Relaxed structures from a DFT study of an O vacancy near the interface of SiO2 on 4H-SiC(1-100)

They can include metastable forms and reference structures, such as a clean host or a free molecule. Learned potentials proposed many of the starting structures, and made any amorphous part.

A periodic cell (C80H4O68Si112, charge +2), relaxed in HSE06:
264
Lattice="12.3112 0 0 0 10.0772 0 -0.1149 0.7693 25.09" pbc="T T T"
Si 7.648 5.138 0.19
Si 4.536 5.201 0.188
C 7.775 7.047 0.178
C 4.626 7.128 0.213
H 2.997 10.033 0.162
Si 10.764 5.126 0.341
Si 1.486 5.25 0.319
C 1.497 7.148 0.251
C 10.75 7.022 0.353
C 6.094 4.536 1.033
Si 6.112 2.64 1.119
Si 3.04 2.75 1.116
C 9.17 4.52 1.119
Si 6.216 7.733 1.091
C 6.186 9.612 1.132
Si 0 2.627 1.163
Si 9.206 2.675 1.226
C -0.002 4.512 1.17
C 3.045 4.644 1.184
Si 3.018 7.717 1.194
Si 9.233 7.735 1.197
Si 12.279 7.738 1.196
C 3.071 9.59 1.17
C 9.217 9.63 1.171
C 12.254 9.615 1.192
Si 1.511 0.17 2.047
Si 4.617 0.178 2.02
C 1.549 2.058 2.021
C 4.568 2.068 1.985
C 7.648 2.056 2.047
Si 7.693 0.165 2.086
Si 10.743 0.165 2.103
C 10.761 2.057 2.065
Si -0.014 5.175 2.95
Si 6.131 5.178 2.877
Si 9.2 5.187 2.915
C -0.012 7.076 2.938
C 3.068 7.103 2.937
C 6.169 7.08 2.854
C 9.222 7.083 2.936
Si 3.06 5.211 2.958
Si 1.532 2.679 3.815
Si 4.591 2.68 3.793
Si 7.669 2.678 3.821
Si 10.76 2.68 3.833
C 1.526 4.569 3.833
C 4.605 4.57 3.793
C 7.664 4.565 3.788
C 10.744 4.567 3.806
Si 1.519 7.722 3.838
Si 4.626 7.725 3.792
Si 7.688 7.709 3.817
Si 10.762 7.708 3.838
C 1.522 9.608 3.81
C 4.616 9.612 3.785
C 7.685 9.597 3.83
C 10.755 9.596 3.845
Si -0.013 0.162 4.719
Si 3.068 0.16 4.694
Si 6.145 0.163 4.701
Si 9.223 0.159 4.729
C -0.01 2.057 4.696
C 3.065 2.054 4.684
C 6.131 2.054 4.674
C 9.217 2.054 4.7
Si 1.524 5.201 5.615
Si 4.609 5.201 5.58
Si 7.68 5.201 5.581
Si 10.756 5.202 5.592
C 1.53 7.095 5.602
C 4.619 7.098 5.562
C 7.689 7.093 5.579
C 10.765 7.092 5.598
Si 6.144 2.681 6.45
C 6.141 4.568 6.449
Si -0.015 2.685 6.476
Si 3.063 2.682 6.463
Si 9.229 2.683 6.482
C -0.024 4.574 6.484
C 3.073 4.573 6.479
C 9.224 4.572 6.466
Si -0.013 7.72 6.499
Si 3.079 7.719 6.477
Si 6.155 7.723 6.467
Si 9.229 7.722 6.484
C -0.009 9.608 6.483
C 3.069 9.607 6.463
C 6.152 9.609 6.463
C 9.233 9.61 6.489
C 1.518 2.058 7.341
C 4.609 2.056 7.31
C 7.684 2.059 7.334
Si 4.61 10.239 7.343
C 10.77 2.067 7.379
Si 1.528 10.242 7.365
Si 7.693 10.244 7.359
Si 10.773 10.246 7.386
Si 6.144 5.205 8.222
C 6.167 7.097 8.229
Si -0.028 5.206 8.272
Si 3.076 5.203 8.272
Si 9.232 5.209 8.251
C -0.014 7.099 8.274
C 3.085 7.097 8.255
C 9.235 7.102 8.252
Si 1.51 2.679 9.114
Si 4.615 2.687 9.066
Si 7.687 2.69 9.105
C 1.512 4.569 9.132
C 4.63 4.576 9.149
C 7.679 4.577 9.075
Si 1.538 7.724 9.141
Si 4.645 7.714 9.13
Si 7.699 7.731 9.134
C 1.527 9.611 9.138
C 4.62 9.597 9.103
C 7.706 9.616 9.124
Si 10.776 2.695 9.173
C 10.751 4.587 9.194
Si 10.756 7.731 9.17
C 10.784 9.62 9.159
C 3.076 2.029 9.895
C 6.134 2.054 9.935
C 9.219 2.064 9.999
Si 3.086 10.21 9.993
Si 6.154 10.249 9.972
Si 9.243 10.26 10.026
C 0.011 2.08 10.092
Si 0.007 10.254 10.072
Si 7.675 5.221 10.821
Si 1.508 5.219 10.901
C 1.546 7.11 10.916
C 4.69 7.097 10.914
C 7.708 7.12 10.913
Si 4.673 5.204 10.962
Si 10.743 5.242 11.001
C 10.74 7.136 10.973
Si 3.061 2.683 11.594
Si 6.095 2.664 11.687
C 3.059 4.573 11.725
C 6.168 9.667 11.736
Si 9.236 2.675 11.77
C 6.233 4.537 11.829
C 9.146 4.553 11.759
Si -0.002 7.748 11.791
Si 3.137 7.682 11.76
Si 6.202 7.793 11.803
Si 9.204 7.808 11.843
C 3.107 9.554 11.773
C 9.252 9.684 11.814
Si 0.017 2.736 11.911
C -0.018 4.633 11.909
C 0.018 9.611 11.871
C 1.646 2.032 12.648
C 4.545 2.08 12.567
C 7.631 2.115 12.612
Si 4.624 10.268 12.626
Si 7.679 10.328 12.639
C 10.761 2.076 12.691
Si 1.611 10.202 12.681
Si 10.796 10.283 12.763
O 8.722 4.934 13.11
O 3.299 6.921 13.224
O -0.046 7.091 13.293
Si 3.012 5.326 13.427
O 6.413 7.497 13.433
Si 7.182 4.438 13.484
O 9.005 7.556 13.475
Si 0.111 5.496 13.589
H 10.688 2.465 13.715
O 7.338 2.829 13.85
O 2.161 2.51 13.926
H 4.668 9.817 14.032
Si 3.8 2.775 14.098
O 1.589 5.235 14.173
O 1.818 9.673 14.209
O 7.643 9.723 14.154
O 4.031 4.401 14.301
Si 7.69 8.098 14.281
O 10.88 9.827 14.341
O 6.669 5.131 14.82
O 11.42 5.089 14.79
O 4.251 2.108 15.477
Si 1.843 9.025 15.681
O 2.85 7.752 15.899
O 7.707 7.838 15.884
Si 11.253 9.449 15.866
O 0.314 8.589 15.995
Si 6.177 5.191 16.344
Si 11.382 4.744 16.361
O 11.002 3.179 16.518
O 5.182 6.468 16.491
O 10.047 8.665 16.579
O 2.376 10.156 16.733
O 11.502 0.68 16.766
Si 4.255 2.892 16.888
Si 4.113 7.58 16.906
O 5.536 3.842 16.953
O 2.998 3.888 17.075
O 0.502 4.971 17.123
O 10.211 5.59 17.082
Si 8.576 8.397 17.148
O 4.727 9.094 17.136
O 7.512 5.276 17.208
Si 11.713 2.08 17.461
O 0.955 2.457 17.681
Si 3.672 10.232 17.698
Si 1.573 3.948 17.802
O 7.9 9.75 17.83
O 4.261 1.641 17.927
Si 8.864 5.616 17.956
O 8.639 7.221 18.314
O 3.575 7.171 18.406
O 11.081 2.148 18.945
O 8.977 4.481 19.129
O 3.259 9.707 19.191
O 1.856 4.338 19.348
Si 8.175 10.361 19.314
Si 3.367 8.172 19.646
O 9.676 9.855 19.58
O 7.979 1.891 19.664
Si 8.63 3.353 20.248
O 7.117 9.402 20.269
O 11.71 8.216 20.382
Si 11.311 2.214 20.54
O 2.091 7.745 20.486
O 4.775 8.075 20.565
Si 6.339 8.101 20.664
Si 1.255 4.362 20.838
Si 10.693 9.435 20.762
O 0.23 3.129 21.019
O 0.459 5.778 21
O 11.526 0.704 21.105
O 9.93 2.877 21.08
Si 0.625 7.379 21.062
O 7.78 4.27 21.345
O 6.907 6.805 21.33
O 2.474 4.167 21.923
O 9.636 9.007 21.912
Si 7.84 5.659 22.175
O 9.242 6.471 22.31
O 0.63 7.858 22.594
Si 9.353 7.932 23.055
O 2.918 8.992 23.145
Si 2.755 4.495 23.48
O 5.189 10.272 23.581
O 4.106 5.415 23.748
O 7.331 5.459 23.694
Si 1.349 8.762 23.682
O 0.776 10.284 23.694
O 7.717 0.872 23.832
O 10.528 0.863 23.888
O 1.474 5.404 23.903
O 7.933 8.21 23.867
H 10.7 5.498 24.013
O 10.61 8.144 24.046
Si 4.248 9.051 23.976
Si 6.264 1.056 24.542
O 2.885 3.246 24.549
Si 12.001 1.032 24.579
Si 9.12 1.199 24.61
O 5.952 2.641 24.72
O -0.066 2.641 24.768
O 9.098 2.816 24.808

A periodic cell (C80H4O68Si112, charge +1, net moment 1 μB), relaxed in HSE06:
264
Lattice="12.3112 0 0 0 10.0772 0 -0.1149 0.7693 25.09" pbc="T T T"
C 4.682 7.136 0.132
Si 7.675 5.134 0.21
Si 4.575 5.216 0.169
C 7.801 7.044 0.2
C 1.546 7.161 0.223
H 3.077 10.012 0.155
Si 10.791 5.127 0.339
Si 1.524 5.268 0.309
C 10.78 7.02 0.347
C 6.119 4.533 1.044
Si 6.143 2.644 1.12
Si 3.072 2.755 1.107
C 9.203 4.519 1.129
Si 3.096 7.737 1.122
Si 6.227 7.735 1.069
C 6.217 9.616 1.132
Si 0.035 2.631 1.154
Si 9.239 2.674 1.225
C 0.032 4.518 1.161
C 3.08 4.649 1.172
Si 0.013 7.742 1.164
Si 9.265 7.736 1.196
C 3.101 9.602 1.175
C 9.251 9.631 1.17
C 12.292 9.619 1.183
Si 1.552 0.171 2.035
Si 4.644 0.176 2.01
C 1.58 2.063 2.018
C 4.597 2.071 1.984
C 7.681 2.056 2.048
Si 7.719 0.163 2.077
Si 10.78 0.165 2.091
C 10.796 2.059 2.062
C 6.188 7.084 2.846
Si 0.014 5.18 2.937
Si 3.09 5.223 2.939
Si 6.151 5.182 2.872
Si 9.227 5.189 2.914
C 0.016 7.08 2.919
C 3.104 7.112 2.897
C 9.248 7.085 2.938
Si 1.559 2.684 3.805
Si 4.615 2.683 3.784
Si 7.696 2.68 3.815
Si 10.789 2.682 3.826
C 1.554 4.575 3.824
C 4.627 4.573 3.792
C 7.687 4.568 3.787
C 10.773 4.57 3.804
Si 1.555 7.725 3.807
Si 4.647 7.728 3.776
Si 7.707 7.711 3.805
Si 10.792 7.711 3.825
C 1.549 9.612 3.805
C 4.642 9.616 3.784
C 7.712 9.599 3.827
C 10.784 9.599 3.84
Si 0.016 0.163 4.71
Si 3.093 0.162 4.685
Si 6.168 0.164 4.694
Si 9.249 0.16 4.719
C 0.017 2.06 4.693
C 3.089 2.057 4.681
C 6.155 2.057 4.671
C 9.244 2.057 4.697
Si 1.546 5.206 5.602
Si 4.627 5.205 5.572
Si 7.699 5.203 5.574
Si 10.778 5.205 5.585
C 1.552 7.1 5.585
C 4.637 7.101 5.555
C 7.707 7.096 5.574
C 10.787 7.095 5.591
Si 6.164 2.683 6.443
C 6.159 4.571 6.446
Si 0.006 2.687 6.469
Si 3.083 2.685 6.456
Si 9.249 2.686 6.475
C -0.003 4.577 6.479
C 3.091 4.576 6.476
C 9.244 4.575 6.463
Si 0.009 7.723 6.486
Si 3.097 7.722 6.467
Si 6.172 7.725 6.459
Si 9.248 7.724 6.475
C 0.011 9.611 6.479
C 3.088 9.61 6.46
C 6.171 9.612 6.46
C 9.253 9.612 6.484
C 1.537 2.061 7.338
C 4.628 2.058 7.306
C 7.703 2.061 7.331
Si 4.628 10.241 7.337
C 10.79 2.069 7.375
Si 1.547 10.244 7.359
Si 7.711 10.245 7.353
Si 10.792 10.248 7.379
Si 6.158 5.207 8.216
Si 9.246 5.211 8.244
C 3.098 7.1 8.25
C 6.18 7.099 8.225
C 9.248 7.104 8.248
Si -0.013 5.209 8.265
Si 3.089 5.205 8.265
C 0 7.101 8.268
Si 1.524 2.681 9.109
Si 4.63 2.689 9.06
Si 7.701 2.692 9.1
C 1.525 4.571 9.129
C 4.643 4.578 9.146
C 7.693 4.579 9.072
Si 1.55 7.727 9.135
Si 4.657 7.715 9.125
Si 7.712 7.733 9.132
C 1.539 9.613 9.136
C 4.633 9.599 9.101
C 7.718 9.618 9.121
Si 10.79 2.697 9.167
C 10.764 4.589 9.19
Si 10.767 7.732 9.166
C 10.796 9.622 9.156
C 3.09 2.031 9.891
C 6.146 2.055 9.933
C 9.233 2.066 9.996
Si 3.097 10.212 9.99
Si 6.165 10.251 9.969
Si 9.254 10.26 10.024
C 0.023 2.082 10.087
Si 0.015 10.255 10.068
Si 7.683 5.222 10.818
Si 1.515 5.221 10.897
C 1.553 7.112 10.912
C 4.699 7.1 10.912
C 7.715 7.121 10.914
Si 4.681 5.206 10.958
Si 10.751 5.243 10.997
C 10.744 7.137 10.972
Si 3.07 2.684 11.589
Si 6.103 2.665 11.684
C 3.066 4.575 11.721
C 6.174 9.669 11.734
Si 9.244 2.676 11.767
C 6.241 4.537 11.825
C 9.153 4.554 11.758
Si 0.004 7.749 11.788
Si 3.144 7.683 11.757
Si 6.21 7.796 11.807
C 3.111 9.555 11.773
C 9.257 9.685 11.813
Si 0.024 2.737 11.904
C -0.013 4.635 11.906
Si 9.207 7.809 11.853
C 0.017 9.613 11.868
C 1.651 2.033 12.637
C 4.551 2.083 12.566
C 7.638 2.117 12.608
Si 4.629 10.27 12.625
Si 7.683 10.329 12.639
C 10.769 2.076 12.689
Si 1.608 10.202 12.677
Si 10.794 10.283 12.769
O 8.726 4.938 13.109
O 3.304 6.92 13.218
O -0.042 7.092 13.288
Si 3.014 5.327 13.424
O 6.416 7.506 13.438
Si 7.186 4.44 13.484
O 8.999 7.565 13.487
Si 0.11 5.497 13.59
H 10.699 2.469 13.712
O 7.349 2.83 13.846
O 2.159 2.512 13.916
H 4.67 9.821 14.031
Si 3.797 2.775 14.096
O 1.59 5.235 14.168
O 1.777 9.67 14.204
O 7.642 9.733 14.156
O 4.029 4.4 14.297
Si 7.686 8.108 14.304
O 10.845 9.83 14.348
O 6.654 5.124 14.813
O 11.414 5.096 14.787
O 4.227 2.108 15.478
Si 1.784 9.015 15.676
O 2.793 7.742 15.863
O 7.678 7.858 15.907
Si 11.2 9.454 15.884
O 0.252 8.57 15.982
Si 6.138 5.194 16.334
Si 11.36 4.729 16.357
O 5.127 6.461 16.439
O 11.008 3.156 16.483
O 9.963 8.748 16.624
O 2.316 10.149 16.722
O 11.521 0.678 16.766
Si 4.221 2.887 16.895
O 5.502 3.841 16.944
Si 4.059 7.572 16.874
O 2.967 3.885 17.092
O 0.475 4.968 17.123
O 10.169 5.534 17.081
O 4.667 9.088 17.083
O 7.469 5.295 17.196
Si 8.508 8.398 17.221
Si 11.694 2.078 17.468
O 0.93 2.463 17.72
Si 3.623 10.214 17.682
Si 1.543 3.957 17.826
O 4.216 1.625 17.917
Si 8.822 5.585 17.966
O 7.75 9.668 17.972
O 8.657 7.185 18.325
O 3.499 7.154 18.351
O 11.025 2.151 18.932
O 8.894 4.421 19.115
O 3.214 9.682 19.165
O 1.807 4.367 19.366
Si 7.997 10.289 19.474
Si 3.294 8.137 19.612
O 9.542 9.848 19.652
O 7.854 1.857 19.755
Si 8.538 3.326 20.274
O 1.956 7.729 20.365
O 11.599 8.192 20.42
Si 11.25 2.213 20.531
O 6.959 9.403 20.487
O 4.625 7.99 20.56
Si 10.61 9.437 20.787
Si 1.202 4.366 20.86
O 0.172 3.129 21.009
O 11.478 0.699 21.078
O 9.867 2.862 21.075
O 0.395 5.771 21.051
Si 0.552 7.38 21.064
Si 6.09 8.206 21.133
O 7.723 4.283 21.358
O 6.771 6.798 21.461
O 2.438 4.153 21.925
O 9.591 9.049 21.975
Si 7.767 5.681 22.189
O 9.188 6.484 22.287
O 0.652 7.899 22.579
Si 9.324 7.921 23.062
O 3 8.939 23.09
Si 2.767 4.492 23.473
Si 1.45 8.776 23.643
Si 4.506 8.872 23.63
O 5.185 10.344 23.592
O 4.127 5.398 23.735
O 7.361 5.428 23.736
O 0.849 10.297 23.688
O 7.746 0.881 23.844
O 10.572 0.86 23.892
O 1.495 5.411 23.898
O 7.92 8.207 23.89
H 10.709 5.496 24.01
O 10.596 8.116 24.038
Si 6.275 1.064 24.534
O 2.899 3.246 24.545
Si 12.055 1.03 24.566
Si 9.156 1.197 24.605
O 5.992 2.657 24.726
O -0.029 2.643 24.762
O 9.144 2.814 24.809

A periodic cell (C80H4O68Si112), relaxed in HSE06:
264
Lattice="12.3112 0 0 0 10.0772 0 -0.1149 0.7693 25.09" pbc="T T T"
C 4.677 7.159 0.092
Si 7.655 5.144 0.235
Si 4.563 5.252 0.165
C 7.783 7.053 0.231
C 1.54 7.178 0.224
H 3.088 10.021 0.165
Si 1.512 5.29 0.318
Si 10.773 5.136 0.355
C 10.763 7.026 0.361
Si 6.127 2.662 1.138
Si 3.057 2.772 1.119
C 6.098 4.547 1.067
Si 3.117 7.748 1.091
Si 6.191 7.745 1.062
Si 0.02 2.642 1.166
Si 9.223 2.683 1.242
C 0.018 4.529 1.174
C 9.187 4.528 1.154
C 3.067 4.665 1.18
Si 9.247 7.744 1.211
Si 0.007 7.752 1.159
C 3.089 9.615 1.186
C 6.202 9.631 1.154
C 9.236 9.64 1.189
C 12.279 9.629 1.196
Si 1.543 0.179 2.039
Si 4.63 0.187 2.018
C 1.564 2.075 2.033
C 4.58 2.084 2.002
Si 7.699 0.171 2.088
Si 10.765 0.174 2.1
C 7.665 2.067 2.069
C 10.782 2.069 2.08
Si -0.004 5.192 2.946
Si 3.073 5.24 2.943
Si 6.129 5.198 2.882
Si 9.208 5.2 2.929
C -0.002 7.092 2.926
C 3.088 7.128 2.896
C 6.166 7.099 2.86
C 9.229 7.096 2.957
Si 1.541 2.696 3.814
Si 4.595 2.695 3.795
Si 7.676 2.692 3.828
Si 10.771 2.692 3.838
C 1.536 4.588 3.837
C 4.605 4.586 3.808
C 7.666 4.58 3.805
C 10.755 4.581 3.821
Si 1.542 7.735 3.806
Si 4.625 7.739 3.781
Si 7.683 7.722 3.814
Si 10.774 7.721 3.833
C 1.53 9.623 3.817
C 4.622 9.628 3.801
C 7.693 9.61 3.845
C 10.766 9.61 3.854
Si -0.002 0.173 4.72
Si 3.074 0.173 4.695
Si 6.148 0.175 4.705
Si 9.229 0.17 4.731
C -0.001 2.071 4.71
C 3.069 2.069 4.698
C 6.135 2.068 4.688
C 9.225 2.068 4.715
Si 1.524 5.217 5.611
Si 4.603 5.216 5.582
Si 7.675 5.215 5.586
Si 10.756 5.216 5.597
C 1.53 7.112 5.595
C 4.613 7.113 5.57
C 7.683 7.107 5.59
C 10.765 7.106 5.606
Si -0.016 2.698 6.481
Si 3.059 2.696 6.468
Si 6.14 2.694 6.455
Si 9.226 2.696 6.488
C -0.025 4.588 6.495
C 3.067 4.587 6.492
C 6.134 4.582 6.463
C 9.221 4.586 6.479
Si -0.013 7.733 6.496
Si 3.073 7.732 6.477
Si 6.147 7.735 6.471
Si 9.223 7.734 6.487
C -0.012 9.621 6.494
C 3.063 9.622 6.475
C 6.147 9.623 6.477
C 9.23 9.622 6.5
C 4.604 2.069 7.323
C 7.679 2.071 7.348
C 1.513 2.071 7.355
C 10.767 2.08 7.392
Si 1.522 10.254 7.373
Si 4.603 10.251 7.351
Si 7.687 10.255 7.366
Si 10.768 10.258 7.392
Si 6.131 5.217 8.23
C 6.152 7.11 8.242
Si 3.062 5.216 8.278
Si 9.219 5.221 8.258
Si 12.272 5.219 8.278
C -0.028 7.112 8.284
C 3.07 7.11 8.266
C 9.22 7.114 8.264
Si 1.497 2.691 9.123
Si 4.602 2.699 9.074
Si 7.674 2.702 9.115
C 1.497 4.581 9.146
C 7.665 4.589 9.09
Si 4.629 7.725 9.14
Si 7.684 7.742 9.148
C 4.604 9.609 9.118
C 7.69 9.628 9.139
Si 10.763 2.707 9.181
C 4.615 4.588 9.163
C 10.736 4.599 9.207
Si 1.521 7.736 9.15
Si 10.738 7.742 9.181
C 1.51 9.623 9.154
C 10.767 9.631 9.172
C 3.062 2.041 9.907
C 6.119 2.065 9.949
C 9.205 2.075 10.014
Si 3.068 10.221 10.007
Si 6.137 10.259 9.985
Si 9.226 10.269 10.041
C -0.006 2.092 10.103
Si -0.016 10.265 10.085
Si 7.652 5.23 10.835
Si 1.483 5.23 10.913
C 1.521 7.122 10.928
C 4.668 7.11 10.928
C 7.683 7.13 10.934
Si 4.65 5.216 10.974
Si 10.719 5.253 11.014
C 10.71 7.147 10.992
Si 3.039 2.694 11.604
Si 6.072 2.673 11.7
C 3.034 4.584 11.736
Si 9.213 2.684 11.784
C 6.209 4.545 11.84
C 9.121 4.562 11.776
Si 3.112 7.692 11.772
Si -0.03 7.758 11.805
Si 6.178 7.805 11.828
C 3.077 9.565 11.792
C 6.141 9.678 11.751
C 9.223 9.694 11.832
Si -0.009 2.746 11.918
C -0.046 4.644 11.924
Si 9.172 7.818 11.878
C -0.02 9.622 11.886
C 1.617 2.043 12.648
C 4.519 2.092 12.584
C 7.607 2.124 12.623
Si 4.596 10.279 12.643
C 10.738 2.085 12.707
Si 1.569 10.213 12.693
Si 7.65 10.336 12.658
Si 10.757 10.29 12.794
O 8.692 4.948 13.127
O 3.272 6.925 13.23
O 12.237 7.1 13.304
Si 2.978 5.334 13.44
Si 7.151 4.448 13.502
O 6.382 7.518 13.459
O 8.959 7.578 13.513
Si 0.073 5.506 13.612
H 10.67 2.48 13.73
O 2.122 2.522 13.926
O 7.319 2.838 13.861
H 4.637 9.831 14.049
Si 3.76 2.782 14.114
O 1.554 5.242 14.183
O 1.712 9.689 14.221
O 7.604 9.745 14.176
O 3.991 4.406 14.313
Si 7.646 8.121 14.34
O 10.786 9.84 14.374
O 6.606 5.124 14.827
O 11.374 5.111 14.808
O 4.177 2.109 15.494
Si 1.714 9.017 15.689
O 2.726 7.745 15.829
O 7.623 7.876 15.94
Si 11.13 9.459 15.918
O 0.18 8.567 15.989
Si 6.074 5.196 16.348
Si 11.309 4.721 16.376
O 5.053 6.454 16.422
O 10.98 3.141 16.469
O 9.88 8.784 16.666
O 2.249 10.14 16.741
O 11.484 0.674 16.795
Si 4.165 2.878 16.919
Si 3.979 7.563 16.86
O 5.444 3.837 16.953
O 2.912 3.877 17.119
O 0.422 4.965 17.143
O 10.103 5.493 17.105
O 4.595 9.076 17.067
O 7.403 5.309 17.205
Si 8.431 8.402 17.288
Si 11.644 2.08 17.49
Si 3.562 10.193 17.701
O 0.878 2.464 17.753
O 4.155 1.609 17.928
Si 1.49 3.959 17.859
Si 8.754 5.561 17.997
O 7.637 9.621 18.07
O 3.373 7.138 18.303
O 8.625 7.162 18.35
O 10.956 2.176 18.939
O 8.794 4.383 19.127
O 3.164 9.652 19.173
O 1.745 4.378 19.395
Si 3.251 8.092 19.608
Si 7.85 10.227 19.606
O 9.431 9.836 19.711
O 7.748 1.83 19.837
Si 8.438 3.304 20.317
O 1.883 7.711 20.333
O 11.532 8.196 20.449
Si 11.176 2.224 20.542
O 4.586 7.888 20.477
O 6.833 9.39 20.631
Si 10.54 9.442 20.811
Si 1.137 4.376 20.892
O 0.1 3.141 21.023
O 11.419 0.706 21.067
O 9.793 2.86 21.092
O 0.335 5.78 21.093
Si 0.502 7.394 21.082
O 7.653 4.291 21.39
Si 5.875 8.232 21.399
O 6.669 6.804 21.551
O 2.381 4.148 21.945
O 9.558 9.075 22.031
Si 7.682 5.708 22.209
O 9.125 6.495 22.293
O 0.639 7.934 22.585
Si 9.278 7.919 23.08
O 3.014 8.94 23.083
Si 4.613 8.851 23.447
Si 2.741 4.497 23.487
Si 1.484 8.798 23.632
O 4.105 5.393 23.745
O 0.848 10.314 23.701
O 5.118 10.414 23.65
O 7.351 5.418 23.776
O 7.72 0.898 23.873
O 10.557 0.866 23.913
O 1.471 5.42 23.913
O 7.893 8.221 23.926
H 10.682 5.495 24.03
O 10.563 8.101 24.05
Si 6.234 1.084 24.546
Si 12.047 1.035 24.574
Si 9.134 1.203 24.619
O 2.871 3.254 24.562
O -0.046 2.653 24.777
O 5.985 2.686 24.751
O 9.136 2.822 24.83
